Relaxed surfaces of Mg2AsBr (I-42d)

Miller indices refer to the conventional cell with roughly a = 6.0 Å, c = 12.1 Å. A slab's termination, or an adsorbate's site, needn't be the most stable one. Unless it was free, the lattice is the bulk crystal's, which may come from another functional.

A (101) slab (6 As, 6 Br and 12 Mg atoms), relaxed in r2SCAN with the first 10 atoms held:
24
Lattice="6.0133 0 0 -3.0067 6.9702 0 0 0 29.6819" pbc="T T F"
Mg -1.503 5.259 11.672
Br 0 3.079 12.585
Mg 4.249 1.013 13.263
Br 3.007 5.916 13.941
Mg 1.503 3.737 14.855
As 3.007 1.782 15.298
Mg -1.243 6.686 15.976
As 0 4.619 16.654
Mg 4.51 2.665 17.097
Br 0 0.485 18.01
Br 0.226 5.709 7.163
Mg -1.066 3.996 8.422
Br 0.062 1.667 8.5
Mg 1.58 6.453 9.3
As 2.973 4.395 9.852
Mg 1.841 2.235 10.5
As 3.079 0.183 11.208
Mg 1.294 5.416 18.646
Br 3.047 3.3 19.382
Mg 1.383 1.156 20.42
As -0.063 6.148 20.645
Mg -0.878 3.863 21.254
Mg 4.482 0.446 22.107
As 0.273 2.057 22.499

A (101) slab (12 As, 12 Br and 24 Mg atoms), relaxed in r2SCAN with the first 22 atoms held:
48
Lattice="6.0133 0 0 0 13.9405 0 0 0 30.5954" pbc="T T F"
Br 0 3.079 11.907
Br 3.007 10.05 11.907
Mg 4.249 1.013 12.585
Mg 1.243 7.983 12.585
Br 3.007 5.916 13.263
Br 0 12.886 13.263
Mg 1.503 3.737 14.177
Mg 4.51 10.707 14.177
As 3.007 1.782 14.62
As 0 8.753 14.62
Mg 4.771 6.686 15.298
Mg 1.764 13.656 15.298
As 0 4.619 15.976
As 3.007 11.589 15.976
Mg 4.51 2.665 16.419
Mg 1.503 9.635 16.419
Br 0 0.485 17.332
Br 3.007 7.456 17.332
Mg 1.243 5.389 18.01
Mg 4.249 12.359 18.01
Br 3.007 3.322 18.688
Br 0 10.292 18.688
Br 0.215 1.422 7.803
Br 3.259 8.306 7.885
As 3.451 4.179 8.668
Mg 1.183 9.188 8.851
Mg 4.902 13.572 8.932
Mg 1.874 5.977 9.029
As 5.943 11.264 9.117
Mg 2.062 2.226 9.439
Mg 4.572 9.326 9.983
As 0.134 7.288 10.381
As 3.062 0.165 10.546
Mg 4.692 5.038 10.641
Mg 1.453 12.238 10.907
Mg 4.46 8.104 19.689
Mg 1.686 1.364 19.954
As 0.055 6.236 20.049
As 3.14 13.054 20.215
Mg 1.566 11.016 20.613
Mg 5.069 4.176 21.157
As 2.936 9.078 21.478
Mg 4.881 0.425 21.566
Mg 1.895 6.77 21.664
Mg 4.189 11.154 21.744
As 0.444 2.222 21.927
Br 0.252 12.036 22.711
Br 3.222 4.98 22.793

A (112) slab (6 As, 6 Br and 12 Mg atoms), relaxed in r2SCAN with the first 12 atoms held:
24
Lattice="7.5911 0 0 0 8.5041 0 0 0 24.8872" pbc="T T F"
Mg 5.424 4.068 10.682
Mg 1.629 6.563 10.682
Mg 5.217 0.184 10.988
Mg 1.422 1.942 10.988
As 2.828 0 11.716
As 6.623 2.126 11.716
Br 2.828 4.252 11.716
Br 6.623 6.378 11.716
Mg 6.838 2.31 14.205
Mg 3.042 8.32 14.205
Mg 2.836 4.436 14.51
Mg 6.631 6.194 14.51
Mg 0.204 4.487 8.015
Mg 3.658 6.079 8.005
As 5.275 4.15 8.123
Mg 3.99 2.041 8.162
As 1.28 6.684 8.176
Br 1.453 2.102 8.256
Br 5.228 8.344 8.274
Br 4.22 2.158 15.055
Br 0.411 8.449 15.318
As 0.446 4.295 15.443
As 4.15 6.428 15.497
Mg 1.791 6.23 16.381
